Relaxed point defects in YbAgSn (P-6m2)

Each is one defect in a periodic cell, named by the atoms that it adds and removes. Nearby atoms may have rearranged, and its site needn't be the most stable one. Unless it was free, the lattice is the bulk crystal's, which may come from another functional.

One Ag vacancy (Ag17Sn18Yb18, net moment 0.3 μB), relaxed in r2SCAN:
53
Lattice="4.7817 -8.2821 0 11.9542 4.1411 0 -23.9084 0 10.808" pbc="T T T"
Yb 11.957 -4.151 0.009
Yb 2.391 -4.13 0
Yb 4.779 0.001 0.001
Yb 9.554 0.006 0.008
Sn 0.001 -5.521 1.604
Sn 4.782 -5.524 1.563
Sn -2.385 -1.377 1.607
Sn 2.39 -1.379 1.599
Sn 7.167 -1.383 1.6
Sn 4.78 2.759 1.603
Ag 2.4 -6.897 2.114
Ag 0.007 -2.757 2.127
Ag 4.78 -2.769 2.1
Ag 9.558 -2.764 2.114
Ag 2.386 1.383 2.109
Ag 7.174 1.38 2.113
Yb 2.425 -4.154 3.609
Yb 7.138 -4.157 3.602
Yb -2.388 -4.144 3.606
Yb -4.774 0.008 3.612
Yb 0.004 0.035 3.607
Yb 4.769 -0.011 3.617
Sn -7.177 -6.989 5.409
Ag -4.812 -5.531 5.406
Ag 0.017 -5.536 5.403
Sn -4.778 -2.76 5.411
Sn 0.007 -2.757 5.405
Sn -9.639 -2.718 5.405
Ag -7.192 -1.4 5.399
Ag -2.392 -1.357 5.399
Ag 2.414 -1.365 5.4
Sn -7.179 1.377 5.409
Sn -2.311 1.426 5.404
Yb -7.19 -4.15 7.19
Yb -11.952 -4.108 7.202
Yb -2.384 -4.141 7.206
Yb -14.317 -0.014 7.202
Yb -9.597 -0.02 7.206
Yb -4.77 0.01 7.197
Ag -11.946 -6.898 8.682
Ag -14.338 -2.757 8.701
Ag -9.571 -2.759 8.7
Ag -4.78 -2.76 8.682
Ag -11.955 1.373 8.695
Ag -7.176 1.379 8.684
Sn -14.341 -5.522 9.209
Sn -9.564 -5.523 9.213
Sn -16.736 -1.377 9.209
Sn -11.958 -1.381 9.247
Sn -7.173 -1.382 9.205
Sn -9.565 2.761 9.204
Yb -16.726 -4.138 10.798
Yb -11.953 4.132 10.799
